Relaxed structures from a DFT study of the etch step (*Si)GeCl3 → *SiCl + GeCl2(g) (GeCl2 leaving; once the site has reacted with 2 HCl) on Si0.5Ge0.5(100)-(2×1), with one Cl on each dimer atom

They can include metastable forms, forms that only their symmetry keeps from distorting, and reference structures, such as a clean host or a free molecule. Many lattices were held, and may come from another functional. Learned potentials proposed many of the starting structures, and made any amorphous part.

A slab (10 Cl, 28 Ge, 18 H and 28 Si atoms), relaxed in r2SCAN+rVV10 with the first 32 atoms held:
84
Lattice="11.0667 0 0 0 11.0667 0 0 0 25" pbc="T T F"
H 3.596 0.844 6.008
H 9.13 0.837 6.005
H 4.705 1.918 6.013
H 10.255 1.961 6.027
H 0.814 3.578 6.035
H 6.37 3.603 6.013
H 1.926 4.693 6.019
H 7.489 4.716 6.039
H 9.122 6.337 6.039
H 3.593 6.367 6
H 4.722 7.495 6.027
H 10.248 7.492 6.04
H 0.82 9.111 6.042
H 6.348 9.117 6.04
H 1.931 10.231 6.012
H 7.464 10.232 6.009
Ge 2.767 0 6.954
Ge 8.3 0 6.954
Si 0 2.767 6.954
Ge 5.533 2.767 6.954
Ge 2.767 5.533 6.954
Si 8.3 5.533 6.954
Si 0 8.3 6.954
Si 5.533 8.3 6.954
Si 1.383 1.383 8.337
Ge 6.917 1.383 8.337
Si 4.15 4.15 8.337
Ge 9.683 4.15 8.337
Si 1.383 6.917 8.337
Si 6.917 6.917 8.337
Ge 4.15 9.683 8.337
Ge 9.683 9.683 8.337
Si 2.743 2.765 9.675
Si 0.045 5.517 9.695
Ge 5.532 5.557 9.719
Ge 2.764 8.283 9.748
Si 8.242 8.301 9.672
Si 5.532 11.044 9.725
Ge 0.018 0.043 9.764
Ge 8.324 2.755 9.785
Ge 9.628 6.898 10.976
Ge 4.099 1.327 11.071
Si 1.384 4.107 11.073
Si 6.932 4.195 11.06
Si 1.414 9.697 11.087
Si 9.716 1.399 11.203
Ge 4.188 6.953 11.242
Ge 6.882 9.651 11.16
Ge 11.013 8.335 12.33
Ge 5.529 2.813 12.358
Si 8.254 5.571 12.403
Si 0.053 2.772 12.516
Ge 2.741 5.469 12.527
Si 2.745 10.98 12.528
Ge 8.316 11.055 12.574
Si 5.57 8.316 12.734
Si 1.402 1.335 13.84
Ge 9.711 4.26 13.799
Ge 1.291 6.94 13.77
Ge 6.887 1.48 13.866
Ge 4.228 4.147 13.939
Si 9.732 9.639 13.865
Si 6.994 6.852 13.978
Si 4.218 9.809 14.053
H 2.201 8.034 14.326
Ge 3.233 2.261 15.105
Ge 7.865 3.339 15.094
Si 10.632 6.026 15.11
Ge 8.921 7.768 15.13
Si 0.244 10.809 15.112
Si 5.094 0.661 15.172
Si 6.09 5.027 15.174
H 1.253 9.769 15.428
Ge 3.733 8.754 16.207
Cl 2.871 6.832 16.667
Cl 5.778 8.483 16.827
Cl 10.565 0.493 16.852
Cl 11.009 5.393 17.011
Cl 5.744 0.68 17.111
Cl 2.651 2.785 17.126
Cl 8.388 2.991 17.163
Cl 5.745 5.177 17.179
Cl 8.85 8.27 17.245
Cl 2.822 10.071 17.64

A slab (10 Cl, 28 Ge, 18 H and 28 Si atoms), relaxed in r2SCAN+rVV10 with the first 32 atoms held:
84
Lattice="11.0667 0 0 0 11.0667 0 0 0 27.5" pbc="T T F"
H 3.596 0.844 6.008
H 9.13 0.837 6.005
H 4.705 1.918 6.013
H 10.255 1.961 6.027
H 0.814 3.578 6.035
H 6.37 3.603 6.013
H 1.926 4.693 6.019
H 7.489 4.716 6.039
H 9.122 6.337 6.039
H 3.593 6.367 6
H 4.722 7.495 6.027
H 10.248 7.492 6.04
H 0.82 9.111 6.042
H 6.348 9.117 6.04
H 1.931 10.231 6.012
H 7.464 10.232 6.009
Ge 2.767 0 6.954
Ge 8.3 0 6.954
Si 0 2.767 6.954
Ge 5.533 2.767 6.954
Ge 2.767 5.533 6.954
Si 8.3 5.533 6.954
Si 0 8.3 6.954
Si 5.533 8.3 6.954
Si 1.383 1.383 8.337
Ge 6.917 1.383 8.337
Si 4.15 4.15 8.337
Ge 9.683 4.15 8.337
Si 1.383 6.917 8.337
Si 6.917 6.917 8.337
Ge 4.15 9.683 8.337
Ge 9.683 9.683 8.337
Si 2.732 2.772 9.694
Si 0.046 5.516 9.693
Ge 5.526 5.546 9.719
Ge 2.753 8.284 9.738
Si 8.268 8.296 9.664
Si 5.536 11.056 9.712
Ge 0.011 0.045 9.767
Ge 8.329 2.748 9.786
Ge 9.646 6.891 10.986
Ge 4.094 1.315 11.073
Si 1.363 4.124 11.102
Si 6.921 4.172 11.055
Si 1.397 9.687 11.079
Ge 6.939 9.694 11.108
Si 9.725 1.41 11.22
Ge 4.162 6.945 11.222
Ge 5.518 2.798 12.374
Si 8.265 5.535 12.38
Ge 11.02 8.332 12.36
Si 2.745 10.936 12.514
Ge 8.332 0.019 12.612
Si 0.04 2.778 12.563
Ge 2.691 5.506 12.569
Si 5.608 8.346 12.573
Si 1.431 1.311 13.835
Si 6.97 6.88 13.827
Ge 6.889 1.517 13.928
Ge 4.179 4.137 13.919
Ge 9.63 4.222 13.878
Ge 1.195 6.914 13.868
Si 9.743 9.627 13.889
Si 4.339 9.796 13.934
H 1.951 7.9 14.752
Si 5.11 0.584 15.143
Ge 3.267 2.218 15.122
Si 5.972 5.178 15.093
Ge 8.8 7.781 15.112
Ge 7.709 3.441 15.174
Si 10.509 6.009 15.156
Si 0.135 10.943 15.156
Cl 3.941 8.583 15.587
H 1.08 10.101 15.964
Cl 10.064 0.977 16.453
Cl 5.442 5.704 16.996
Cl 5.676 0.14 17.059
Cl 11 5.445 17.052
Cl 8.263 8.353 17.132
Cl 2.659 2.674 17.157
Cl 7.967 3.203 17.315
Ge 2.223 10.295 18.229
Cl 1.76 8.145 18.385
Cl 0.674 0.034 19.539

A slab (8 Cl, 27 Ge, 18 H and 28 Si atoms), relaxed in r2SCAN+rVV10 with the first 32 atoms held:
81
Lattice="11.0667 0 0 0 11.0667 0 0 0 27.5" pbc="T T F"
H 3.596 0.844 6.008
H 9.13 0.837 6.006
H 4.704 1.918 6.013
H 10.255 1.961 6.027
H 0.814 3.578 6.035
H 6.37 3.603 6.013
H 1.926 4.693 6.019
H 7.489 4.716 6.039
H 9.122 6.337 6.039
H 3.593 6.368 6
H 4.722 7.494 6.027
H 10.248 7.492 6.04
H 0.82 9.111 6.042
H 6.348 9.117 6.04
H 1.931 10.231 6.012
H 7.464 10.232 6.009
Ge 2.767 0 6.954
Ge 8.3 0 6.954
Si 0 2.767 6.954
Ge 5.533 2.767 6.954
Ge 2.767 5.533 6.954
Si 8.3 5.533 6.954
Si 0 8.3 6.954
Si 5.533 8.3 6.954
Si 1.383 1.383 8.337
Ge 6.917 1.383 8.337
Si 4.15 4.15 8.337
Ge 9.683 4.15 8.337
Si 1.383 6.917 8.337
Si 6.917 6.917 8.337
Ge 4.15 9.683 8.337
Ge 9.683 9.683 8.337
Si 2.736 2.768 9.692
Si 0.048 5.514 9.694
Ge 5.531 5.545 9.72
Ge 2.753 8.285 9.737
Si 8.266 8.296 9.667
Si 5.534 11.055 9.714
Ge 0.009 0.048 9.766
Ge 8.329 2.747 9.785
Ge 9.649 6.894 10.987
Ge 4.094 1.314 11.08
Si 1.365 4.116 11.098
Si 6.926 4.17 11.061
Si 1.401 9.694 11.076
Ge 6.933 9.692 11.114
Si 9.722 1.412 11.222
Ge 4.162 6.943 11.218
Ge 5.522 2.796 12.381
Si 8.274 5.533 12.385
Ge 11.023 8.344 12.356
Si 2.743 10.937 12.521
Ge 8.331 0.017 12.613
Si 0.042 2.776 12.567
Ge 2.698 5.495 12.557
Si 5.6 8.341 12.581
Si 1.421 1.304 13.844
Ge 1.201 6.908 13.838
Si 6.971 6.875 13.826
Ge 6.888 1.505 13.936
Ge 4.184 4.137 13.925
Ge 9.64 4.221 13.892
Si 9.753 9.645 13.893
Si 4.328 9.788 13.949
H 1.984 7.866 14.729
Si 5.099 0.582 15.15
Ge 3.261 2.218 15.118
Si 5.984 5.17 15.099
Si 10.519 6.03 15.147
Ge 8.8 7.792 15.094
Ge 7.72 3.428 15.174
Si 0.181 10.901 15.186
Cl 3.921 8.6 15.622
H 1.138 10.004 15.887
Cl 10.165 0.883 16.575
Cl 5.476 5.692 17.011
Cl 5.599 0.151 17.084
Cl 0.006 5.568 17.062
Cl 8.234 8.353 17.113
Cl 2.67 2.656 17.159
Cl 8.028 3.19 17.31

A slab (8 Cl, 27 Ge, 18 H and 28 Si atoms), relaxed in r2SCAN+rVV10 with the first 32 atoms held:
81
Lattice="11.0667 0 0 0 11.0667 0 0 0 27.5" pbc="T T F"
H 3.596 0.844 6.008
H 9.13 0.837 6.006
H 4.704 1.918 6.013
H 10.255 1.961 6.027
H 0.814 3.578 6.035
H 6.37 3.603 6.013
H 1.926 4.693 6.019
H 7.489 4.716 6.039
H 9.122 6.337 6.039
H 3.593 6.368 6
H 4.722 7.494 6.027
H 10.248 7.492 6.04
H 0.82 9.111 6.042
H 6.348 9.117 6.04
H 1.931 10.231 6.012
H 7.464 10.232 6.009
Ge 2.767 0 6.954
Ge 8.3 0 6.954
Si 0 2.767 6.954
Ge 5.533 2.767 6.954
Ge 2.767 5.533 6.954
Si 8.3 5.533 6.954
Si 0 8.3 6.954
Si 5.533 8.3 6.954
Si 1.383 1.383 8.337
Ge 6.917 1.383 8.337
Si 4.15 4.15 8.337
Ge 9.683 4.15 8.337
Si 1.383 6.917 8.337
Si 6.917 6.917 8.337
Ge 4.15 9.683 8.337
Ge 9.683 9.683 8.337
Si 2.736 2.767 9.691
Si 0.048 5.515 9.693
Ge 5.53 5.545 9.72
Ge 2.752 8.286 9.735
Si 8.265 8.297 9.666
Si 5.534 11.057 9.713
Ge 0.009 0.048 9.766
Ge 8.328 2.747 9.784
Ge 9.652 6.897 10.986
Ge 4.094 1.315 11.079
Si 1.364 4.114 11.094
Si 6.926 4.171 11.059
Si 1.401 9.694 11.075
Ge 6.933 9.695 11.113
Si 9.722 1.414 11.22
Ge 4.161 6.945 11.217
Ge 5.524 2.796 12.38
Si 8.276 5.534 12.38
Ge 11.025 8.345 12.356
Ge 2.696 5.493 12.55
Si 2.743 10.937 12.52
Ge 8.33 0.019 12.611
Si 0.041 2.778 12.565
Si 5.598 8.345 12.58
Si 1.417 1.305 13.838
Ge 1.205 6.909 13.834
Si 6.971 6.875 13.818
Ge 6.889 1.508 13.939
Ge 4.182 4.138 13.919
Ge 9.643 4.227 13.889
Si 9.752 9.648 13.89
Si 4.329 9.793 13.951
H 2.003 7.859 14.716
Ge 3.255 2.222 15.111
Si 5.984 5.17 15.092
Si 10.52 6.037 15.146
Ge 8.796 7.795 15.089
Si 5.094 0.591 15.151
Ge 7.724 3.433 15.173
Si 0.185 10.898 15.182
Cl 3.923 8.607 15.625
H 1.15 9.996 15.867
Cl 10.184 0.87 16.59
Cl 5.475 5.691 17.004
Cl 5.587 0.173 17.09
Cl 2.657 2.666 17.15
Cl 0.011 5.575 17.059
Cl 8.221 8.359 17.104
Cl 8.038 3.19 17.306

A slab (8 Cl, 27 Ge, 18 H and 28 Si atoms), relaxed in r2SCAN+rVV10 with the first 32 atoms held:
81
Lattice="11.0667 0 0 0 11.0667 0 0 0 27.5" pbc="T T F"
H 3.596 0.844 6.008
H 9.13 0.837 6.005
H 4.705 1.918 6.013
H 10.255 1.961 6.027
H 0.814 3.578 6.035
H 6.37 3.603 6.013
H 1.926 4.693 6.019
H 7.489 4.716 6.039
H 9.122 6.337 6.039
H 3.593 6.367 6
H 4.722 7.495 6.027
H 10.248 7.492 6.04
H 0.82 9.111 6.042
H 6.348 9.117 6.04
H 1.931 10.231 6.012
H 7.464 10.232 6.009
Ge 2.767 0 6.954
Ge 8.3 0 6.954
Si 0 2.767 6.954
Ge 5.533 2.767 6.954
Ge 2.767 5.533 6.954
Si 8.3 5.533 6.954
Si 0 8.3 6.954
Si 5.533 8.3 6.954
Si 1.383 1.383 8.337
Ge 6.917 1.383 8.337
Si 4.15 4.15 8.337
Ge 9.683 4.15 8.337
Si 1.383 6.917 8.337
Si 6.917 6.917 8.337
Ge 4.15 9.683 8.337
Ge 9.683 9.683 8.337
Si 2.736 2.768 9.693
Si 0.048 5.514 9.693
Ge 5.53 5.543 9.721
Ge 2.753 8.284 9.736
Si 8.265 8.296 9.665
Si 5.534 11.056 9.714
Ge 0.008 0.048 9.765
Ge 8.329 2.746 9.784
Ge 9.646 6.892 10.985
Ge 4.093 1.313 11.08
Si 1.365 4.117 11.098
Si 6.925 4.168 11.061
Si 1.4 9.693 11.073
Ge 6.936 9.694 11.113
Si 9.723 1.412 11.222
Ge 4.163 6.945 11.218
Ge 11.019 8.343 12.348
Ge 5.521 2.794 12.382
Si 8.273 5.531 12.383
Si 2.743 10.933 12.518
Ge 8.332 0.019 12.615
Si 0.042 2.776 12.566
Ge 2.697 5.497 12.555
Si 5.602 8.344 12.578
Si 1.42 1.3 13.838
Ge 1.196 6.911 13.833
Si 6.969 6.874 13.821
Ge 6.884 1.503 13.941
Ge 4.18 4.136 13.922
Ge 9.64 4.221 13.891
Si 9.754 9.641 13.889
Si 4.327 9.786 13.947
H 1.973 7.876 14.719
Ge 3.255 2.217 15.114
Si 5.98 5.169 15.094
Si 10.517 6.032 15.144
Ge 8.796 7.79 15.09
Si 5.092 0.581 15.151
Ge 7.718 3.43 15.172
Si 0.177 10.902 15.181
Cl 3.926 8.586 15.612
H 1.13 10.017 15.903
Cl 10.144 0.899 16.548
Cl 5.47 5.69 17.006
Cl 5.583 0.151 17.087
Cl 0.012 5.577 17.058
Cl 8.229 8.354 17.107
Cl 2.659 2.656 17.153
Cl 8.022 3.201 17.309
